Relaxed structures: amorphous Zn31Sn30In29Ga10 oxide

A learned potential made each cell by melting and quenching, and DFT then relaxed it at 0 K.

A cell of the glass, with its volume free (Ga4In12O60Sn12Zn12), relaxed in r2SCAN+rVV10:
100
Lattice="10.8036 0 0 0 10.8036 0 0 0 10.8036" pbc="T T T"
In 6.185 5.681 0.159
O 0.407 7.183 0.26
O 8.097 10.365 0.302
O 2.241 10.707 0.253
Sn 4.742 3.079 0.5
Zn 9.329 6.744 0.505
O 4.057 4.964 0.6
In 2.189 5.976 0.573
Sn 10.23 3.381 0.734
O 1.377 4.067 0.855
O 10.776 9.955 1.115
O 2.922 7.936 1.164
In 7.328 1.18 1.478
O 9.672 5.095 1.538
O 6.304 3.676 1.656
Zn 9.002 9.431 1.714
O 9.07 2.161 1.792
Sn 1.331 0.39 1.986
O 3.49 2.283 1.979
O 5.985 6.446 2.073
O 8.751 7.632 2.251
O 0.713 2.229 2.462
Zn 4.038 8.678 2.626
Sn 2.168 3.672 2.825
O 2.931 10.425 2.951
O 1.67 5.657 3.053
In 10.31 6.255 3.147
O 6.262 1.125 3.154
Sn 5.961 4.722 3.347
O 5.837 9.056 3.326
O 8.597 10.552 3.305
In 4.319 1.057 3.429
Zn 9.807 1.487 3.539
O 3.951 4.381 3.649
Sn 7.015 7.429 3.575
O 0.307 10.67 3.736
O 7.901 5.561 3.777
O 0.038 8.003 4.317
Zn 1.622 9.299 4.342
Zn 6.883 10.426 4.323
O 3.227 8.228 4.409
Ga 9.654 9.481 4.457
In 3.323 6.175 4.605
O 5.513 6.333 4.693
O 1.908 2.96 4.818
O 6.491 3.545 4.905
O 10.295 5.272 4.974
O 8.081 8.417 4.998
O 9.396 2.364 5.194
In 8.431 4.281 5.384
O 4.508 0.606 5.453
Zn 3.888 9.551 5.831
O 2.062 10.551 5.873
O 7.207 0.423 6.044
Zn 0.127 6.944 6.047
In 0.689 4.054 6.16
O 1.956 5.885 6.225
In 2.775 1.71 6.321
O 9.75 10.024 6.326
Zn 5.675 4.322 6.46
Ga 5.772 1.397 6.788
Sn 8.813 1.328 6.856
Zn 8.632 8.43 6.943
O 4.463 2.805 7.005
O 1.269 8.277 6.974
O 4.284 8.186 7.09
O 9.625 4.041 7.242
O 7.176 5.62 7.227
O 4.439 5.624 7.323
O 7.181 2.694 7.404
Sn 0.753 10.169 7.386
O 10.743 1.321 7.491
O 9.706 6.928 7.589
O 1.835 3.28 7.74
Sn 2.674 7.115 7.812
Sn 5.851 7.094 7.761
O 7.099 8.626 8.043
O 5.279 0.295 8.188
O 2.222 0.63 8.28
Sn 8.798 5.382 8.48
In 3.678 4.128 8.644
O 8.276 0.896 8.825
Ga 1.087 2.024 8.868
O 2.363 5.73 9.21
O 10.778 9.722 9.193
Ga 7.252 2.702 9.304
O 2.7 8.599 9.282
In 6.76 10.203 9.411
O 5.816 4.034 9.6
O 5.264 7.007 9.649
In 3.787 0.343 9.659
O 3.425 2.439 9.924
O 8.778 3.741 9.882
O 7.995 6.4 10.021
Zn 9.694 0.277 10.115
O 0.097 1.855 10.373
O 6.217 1.702 10.596
Zn 4.247 8.297 10.577
Sn 1.232 8.951 10.624
O 5.14 9.958 10.736

A cell of the glass, with its volume free (Ga4In12O61Sn12Zn13), relaxed in r2SCAN+rVV10:
102
Lattice="10.8854 0 0 0 10.8854 0 0 0 10.8854" pbc="T T T"
Zn 3.192 9.352 0.158
Sn 1.704 0.889 0.703
O 10.441 6.942 0.717
In 5.485 7.14 0.712
O 2.924 2.642 0.841
O 3.217 7.463 0.776
O 1.253 9.746 0.751
O 6.105 3.645 0.939
O 8.831 9.307 0.893
Zn 9.011 0.303 1.117
O 3.813 0.014 1.323
O 10.693 1.112 1.445
Sn 4.791 2.032 1.449
O 8.075 1.912 1.574
O 9.785 4.6 1.611
O 7.289 6.329 1.627
O 6.043 8.915 1.736
O 4.648 5.9 2.182
O 1.743 5.21 2.251
Zn 7.853 8.135 2.291
Sn 10.784 6.062 2.534
Zn 9.249 3.137 2.724
Sn 6.263 4.847 2.711
Sn 2.934 6.819 2.737
Zn 1.478 9.5 2.749
O 5.808 0.887 2.794
O 1.959 1.225 2.78
In 2.275 3.341 3.038
Sn 4.828 9.982 3.018
O 4.507 3.278 3.065
O 0.985 7.638 3.107
O 3.271 8.766 3.138
Ga 0.079 1.161 3.296
Zn 7.358 1.616 3.685
O 0.222 3.097 3.704
O 7.595 3.722 3.704
O 8.594 8.892 3.85
O 9.229 1.302 3.988
O 0.567 10.413 4.223
O 10.229 6.029 4.419
Zn 4.66 1.945 4.55
O 6.385 6.015 4.451
O 3.878 0.173 4.588
O 3.105 6.153 4.623
O 5.551 8.945 4.698
O 2.69 2.641 5.031
In 10.262 8.7 5.066
Zn 2.008 0.614 5.158
In 8.261 5.588 5.29
O 6.752 0.7 5.418
Zn 1.277 6.29 5.498
In 4.859 6.98 5.529
In 7.403 9.344 5.561
Zn 0.2 3.472 5.66
Zn 9.465 1.23 5.869
O 5.173 3.012 6.132
O 9.269 3.955 6.132
O 1.02 8.069 6.138
O 8.798 7.469 6.219
Zn 4.416 10.131 6.191
O 9.209 10.179 6.339
Sn 3.253 3.875 6.492
O 1.424 4.7 6.531
O 0.438 1.63 6.558
O 3.898 8.349 6.893
O 4.262 5.507 7.016
O 2.421 10.612 6.989
Sn 6.433 1.801 7.076
O 7.191 5.57 7.346
O 6.549 8.334 7.322
O 8.413 1.721 7.506
O 5.213 0.371 7.718
Sn 1.864 8.81 7.763
In 8.584 4.048 8.026
Ga 8.088 7.283 7.96
O 2.889 2.629 8.054
Sn 1.497 1.064 8.223
In 9.134 10.701 8.353
Ga 5.075 8.309 8.502
In 5.522 5.065 8.609
O 6.566 3.183 8.734
O 0.311 10.3 8.714
O 9.123 5.977 8.968
O 0.796 7.672 9.076
O 8.668 8.756 9.13
O 3.26 8.414 9.25
Ga 4.704 0.284 9.487
O 5.84 6.906 9.57
O 2.878 0.31 9.749
O 3.744 5.034 9.772
O 0.901 1.963 9.944
In 2.366 3.514 9.904
O 5.509 9.546 9.893
O 8.989 3.512 10.018
In 2.318 6.562 10.002
O 8.131 0.569 10.056
O 0.937 4.97 10.113
In 10.481 8.74 10.477
Zn 7.322 9.572 10.515
O 5.549 1.491 10.561
Sn 7.387 2.444 10.64
Sn 9.92 5.238 10.6

A cell of the glass, with its volume free (Ga4In12O61Sn12Zn13), relaxed in r2SCAN+rVV10:
102
Lattice="10.8932 0 0 0 10.8932 0 0 0 10.8932" pbc="T T T"
Ga 0.048 2.812 0.176
O 3.025 9.296 0.24
Ga 8.608 5.256 0.431
O 1.275 1.09 0.506
O 8.307 8.985 0.538
O 2.293 6.022 0.625
O 9.606 1.391 0.661
In 5.911 2.689 0.901
O 0.11 9.445 0.951
O 7.153 6.373 1.075
O 4.225 1.391 1.172
O 9.948 6.559 1.174
O 7.095 1.019 1.319
O 0.919 3.849 1.467
Zn 3.559 4.705 1.516
O 7.854 3.978 1.685
Zn 5.787 10.549 1.946
Sn 10.822 0.28 1.991
Sn 0.839 5.895 2.054
Zn 2.591 9.237 2.267
Zn 8.61 2.233 2.352
O 5.211 4.052 2.406
In 8.908 8.452 2.507
Zn 3.293 1.019 2.779
Sn 6.67 5.343 2.792
O 1.997 7.536 2.954
O 7.004 9.417 3.053
O 4.232 10.147 3.057
O 1.588 10.752 3.068
O 10.546 1.902 3.211
O 2.468 5.004 3.168
O 9.532 10.307 3.321
Zn 0.966 3.4 3.474
O 5.185 6.619 3.486
O 10.667 5.013 3.607
O 7.799 6.904 3.595
O 7.348 1.856 3.829
O 2.631 2.329 4.004
O 10.237 7.705 4.008
Sn 3.292 6.536 4.172
Zn 6.165 8.133 4.264
O 7.682 4.627 4.541
In 7.82 10.779 4.512
Sn 9.306 6.013 4.613
In 1.078 0.977 4.824
Zn 4.202 9.987 5.006
Zn 3.697 3.013 5.388
O 3.892 8.003 5.402
Sn 7.466 2.893 5.543
Zn 10.486 8.823 5.501
O 6.118 9.744 5.578
O 3.733 5.178 5.698
O 2.767 10.887 5.848
O 0.476 2.631 5.869
O 5.545 2.669 6.088
O 8.328 1.211 6.155
O 0.003 10.646 6.192
Zn 5.493 5.638 6.405
O 8.682 9.404 6.392
O 9.62 6.381 6.516
O 6.788 6.973 6.597
O 1.127 8.332 6.695
Ga 1.68 10.152 7.137
O 7.874 4.129 7.187
O 3.061 2.939 7.339
Zn 3.548 8.098 7.262
Sn 6.923 9.089 7.359
O 1.16 4.775 7.478
Ga 3.025 4.861 7.524
Sn 9.396 0.18 7.557
Sn 0.951 2.661 7.77
Sn 8.15 6.147 7.939
In 0.547 6.705 7.868
In 5.102 2.561 8.141
O 4.91 4.72 8.051
O 5.121 8.996 8.186
O 1.279 0.663 8.339
O 2.884 6.601 8.335
O 9.873 1.999 8.371
O 7.502 10.803 8.48
O 2.719 9.428 8.62
O 7.636 7.932 8.907
In 8.327 3.211 9.031
O 9.771 6.397 9.119
O 4.058 1.119 9.228
O 9.929 10.071 9.292
O 7.38 5.209 9.635
O 6.574 2.369 9.685
O 1.332 3.143 9.693
O 0.936 7.943 9.696
Sn 4.329 10.135 9.657
Zn 5.388 5.248 9.85
In 1.052 10.282 10.06
Sn 2.787 7.414 10.234
O 4.742 6.986 10.445
In 9.874 8.1 10.369
O 9.61 3.96 10.458
In 8.008 0.09 10.559
In 2.925 2.225 10.649
In 6.56 7.927 10.747
O 4.31 3.862 10.754
O 5.861 9.901 10.885

A cell of the glass, with its volume free (Ga4In12O60Sn12Zn12), relaxed in r2SCAN+rVV10:
100
Lattice="10.6939 0 0 0 10.6939 0 0 0 10.6939" pbc="T T T"
Zn 0.942 3.057 0.34
O 1.596 4.894 0.408
O 5.994 7.586 0.4
O 9.812 5.925 0.56
Zn 5.65 1.56 0.733
Sn 10.468 9.012 0.655
In 2.699 0.278 0.773
O 9.74 2.628 0.839
In 7.811 6.466 0.869
In 7.205 9.398 1.326
O 3.884 9.426 1.549
Sn 4.093 7.447 1.58
O 9.159 10.403 1.591
O 1.421 1.806 1.803
Sn 0.586 5.809 1.919
O 1.158 9.864 1.868
O 4.115 1.388 1.983
O 6.662 2.606 1.973
Sn 8.405 3.56 1.952
Zn 5.376 3.905 2.432
O 2.252 7.018 2.377
O 7.129 5.151 2.452
O 10.446 7.677 2.52
O 4.594 5.666 2.568
O 7.542 7.68 2.631
In 10.601 0.804 2.877
O 9.776 4.72 2.926
O 6.54 10.601 2.893
O 1.667 4.497 3.17
In 2.76 2.417 3.332
O 4.95 7.989 3.371
Zn 1.373 8.619 3.446
In 4.589 10.196 3.396
O 8.915 2.053 3.484
Sn 6.165 6.424 3.868
O 4.221 3.715 4.147
In 9.038 7.773 4.077
In 2.991 5.742 4.228
Sn 7.567 0.807 4.338
O 0.303 10.068 4.545
O 3.163 0.626 4.552
O 0.971 2.044 4.552
In 0.084 3.968 4.563
O 8.249 9.562 4.794
O 5.834 1.544 5.029
O 2.097 7.637 5.033
O 6.823 4.634 5.062
O 9.809 6.261 5.348
Ga 5.555 3.306 5.422
O 7.3 7.094 5.438
O 5.027 9.49 5.511
Ga 1.507 0.454 5.591
O 4.475 6.439 5.64
O 1.644 4.932 5.855
Zn 4.356 0.554 6.187
O 8.296 1.044 6.184
Sn 8.227 5.401 6.445
Sn 3.596 8.272 6.369
Zn 6.596 8.653 6.375
In 9.519 9.976 6.417
O 9.912 3.831 6.464
Zn 0.731 6.849 6.453
O 2.462 9.929 6.759
O 4.791 3.552 7.043
O 0.183 0.733 7.058
O 2.31 2.137 7.332
Zn 4.282 5.401 7.282
O 10.531 8.423 7.424
Sn 1.161 3.885 7.492
In 9.003 2.299 7.633
O 7.552 3.849 7.652
O 7.813 9.376 7.717
O 2.477 7.194 7.775
O 5.115 8.414 7.908
O 4.839 0.922 7.977
O 8.42 6.316 8.2
O 0.385 5.525 8.419
Zn 1.491 8.858 8.476
Sn 3.916 2.613 8.62
O 2.869 4.525 8.555
In 6.547 0.034 8.681
O 5.603 5.688 8.701
Zn 8.998 8.077 8.664
Sn 1.222 0.938 8.784
O 0.109 2.754 8.896
O 7.977 1.454 9.192
Ga 6.573 4.178 9.206
Ga 5.21 7.331 9.389
Zn 9.464 5.201 9.495
O 2.45 10.206 9.488
Sn 1.962 6.155 9.568
O 10.527 10.6 9.932
O 2.506 2.055 10.042
O 5.344 2.994 9.966
O 0.893 7.809 10.164
O 3.625 6.958 10.36
O 7.802 4.547 10.538
O 8.653 8.346 10.608
Zn 9.084 1.031 10.671
O 6.169 10.566 10.684

A cell of the glass, with its volume free (Ga4In10O57Sn12Zn12), relaxed in r2SCAN+rVV10:
95
Lattice="10.6526 0 0 0 10.6526 0 0 0 10.6526" pbc="T T T"
Ga 4.024 0.561 0.026
Sn 7.553 0.7 0.092
O 5.032 6.468 0.099
O 2.258 7.596 0.141
O 2.474 1.716 0.274
O 4.417 9.077 0.278
Zn 1.807 3.528 0.528
O 8.431 3.796 0.82
O 9.507 0.862 1.012
O 7.86 6.51 0.996
O 1.257 9.812 0.954
Zn 1.788 6.06 1.1
O 7.507 9.571 1.321
O 5.777 4.239 1.443
Ga 2.843 9.003 1.418
In 1.03 1.023 1.753
O 3.875 0.087 1.901
Zn 9.167 5.329 1.854
O 7.187 1.488 2.123
Ga 7.135 3.329 2.168
In 4.786 5.871 2.187
In 5.619 9.412 2.213
O 1.088 3.042 2.269
O 0.3 5.788 2.345
O 2.914 5.143 2.45
Sn 8.817 0.48 2.868
O 2.973 8.141 3.017
O 5.775 7.474 3.117
O 10.135 9.72 3.346
O 7.897 4.485 3.465
Zn 3.716 0.866 3.674
Sn 1.605 4.381 3.705
O 1.775 0.436 3.833
O 9.708 1.908 4.019
O 8.587 7.363 3.992
Zn 10.377 6.53 4.079
Zn 1.647 9.084 4.129
O 5.214 2.006 4.164
O 5.069 10.019 4.179
O 7.7 10.295 4.328
O 5.298 5.271 4.404
Sn 7.018 6.317 4.591
Zn 4.42 8.205 4.573
O 10.566 4.723 4.8
O 1.986 2.891 5.08
Sn 9.246 9.002 5.051
In 8.85 3.535 5.22
Zn 5.641 3.552 5.163
O 0.379 7.974 5.162
Sn 0.588 1.317 5.331
Sn 6.19 0.637 5.361
O 2.315 5.598 5.447
O 2.951 8.688 5.753
O 5.902 7.479 5.908
O 7.145 2.468 6.076
O 7.965 5.315 6.121
Zn 4.168 5.77 6.052
O 9.977 10.56 6.089
Zn 3.404 2.296 6.412
O 4.536 0.72 6.541
Zn 1.622 7.296 6.613
O 10.271 2.642 6.665
In 1.015 4.294 6.739
O 1.882 0.757 6.803
O 4.573 3.894 6.761
O 8.595 8.179 6.829
O 7.092 10.411 6.95
Sn 3.295 9.945 7.299
Sn 6.685 8.515 7.498
O 0.38 6.044 7.566
In 9.023 6.303 7.841
In 8.977 0.292 7.865
Zn 6.958 3.183 7.914
O 2.391 3.198 7.976
O 3.905 6.204 8.023
O 4.865 8.852 8.191
O 2.213 8.407 8.276
Sn 3.868 4.342 8.748
O 8.313 4.569 8.849
In 1.451 1.512 8.934
O 7.186 7.155 8.95
O 0.011 0.021 9.003
O 3.122 0.192 9.077
O 8.204 1.871 9.141
O 5.7 3.808 9.216
O 7.866 9.784 9.397
Sn 3.893 7.598 9.52
In 0.778 8.896 9.746
O 0.342 3.086 9.846
O 9.85 7.578 9.772
Ga 9.243 3.301 9.868
O 2.751 4.885 10.306
O 5.707 1.125 10.365
In 6.726 5.211 10.365
Sn 8.127 8.131 10.557

A cell of the glass, with its volume free (Ga4In12O60Sn12Zn12), relaxed in r2SCAN+rVV10:
100
Lattice="10.6972 0 0 0 10.6972 0 0 0 10.6972" pbc="T T T"
O 4.596 3.442 0.005
O 0.093 7.039 0.031
O 7.887 6.857 0.105
O 2.567 1.621 0.299
O 7.215 9.808 0.286
O 8.198 1.972 0.352
Zn 5.228 5.071 0.741
In 2.542 7.251 0.702
O 0.015 1.726 0.77
O 9.906 9.888 0.762
Sn 4.525 1.644 0.979
O 1.841 9.273 0.981
O 9.555 4.343 1.09
Zn 7.835 3.559 1.638
O 6.409 1.298 1.825
O 4.595 10.351 1.766
Zn 0.066 8.504 1.877
O 6.636 4.943 2.027
O 4.067 6.242 1.966
Zn 7.731 6.49 2.034
In 9.166 0.884 2.095
Zn 1.342 2.226 2.111
O 6.279 8.098 2.125
Ga 6.469 10.076 2.084
O 1.624 4.122 2.174
Ga 2.946 9.868 2.324
Sn 10.69 5.39 2.368
O 1.296 6.912 2.408
O 4.353 2.803 2.697
O 9.38 7.141 2.701
O 2.299 0.731 3.008
In 3.409 4.619 3.308
O 7.964 10.203 3.317
O 8.156 2.666 3.391
Zn 6.219 2.489 3.469
Sn 5.016 7.395 3.524
O 3.318 8.47 3.464
O 10.545 1.607 3.574
O 0.302 9.274 3.726
Zn 3.616 1.583 4.183
O 10.108 4.892 4.24
In 9.106 8.621 4.421
Zn 1.024 0.275 4.531
O 5.113 5.646 4.477
In 1.605 7.603 4.468
O 2.145 5.61 4.675
O 5.528 1.25 4.796
Sn 9.619 2.94 4.849
O 5.668 8.645 4.988
Zn 7.143 0.335 5.107
O 3.611 3.38 5.193
O 8.072 7.083 5.398
O 2.748 0.702 5.747
O 0.733 2.864 5.882
O 10.611 7.685 5.908
O 8.577 1.541 5.984
O 2.443 8.634 6.052
Zn 4.096 9.602 6.066
Ga 5.323 5.002 6.233
Sn 9.598 5.91 6.182
O 8.015 9.641 6.225
O 8.744 4.128 6.278
Sn 2.162 4.326 6.251
O 0.156 10.575 6.362
In 4.535 1.931 6.732
Sn 6.712 8.053 6.718
O 5.93 3.4 6.87
O 0.703 5.351 7.141
O 3.711 5.366 7.103
O 6.588 6.018 7.184
In 1.415 1.413 7.3
Sn 0.989 8.936 7.349
O 4.954 0.076 7.359
Sn 9.133 0.22 7.463
Zn 7.685 2.935 7.461
O 4.876 8.253 7.529
O 2.792 2.898 7.863
O 9.366 6.353 8.266
O 7.637 1.076 8.439
In 3.811 6.831 8.538
O 1.711 7.552 8.549
O 10.046 9.412 8.551
O 2.024 10.408 8.599
O 10.385 1.499 8.697
O 7.367 8.121 8.689
Zn 4.088 10.095 8.947
Sn 7.495 5.863 9.014
Sn 0.572 5.967 9.098
O 8.149 3.953 9.177
O 0.626 4.005 9.597
O 5.576 6.072 9.771
In 2.692 3.505 9.907
O 5.165 0.791 9.966
O 2.592 5.662 9.977
Ga 6.996 0.798 10.129
Sn 9.725 2.955 10.117
In 9.124 8.407 10.119
O 4.002 8.374 10.162
In 0.942 0.115 10.401
In 6.029 8.105 10.484
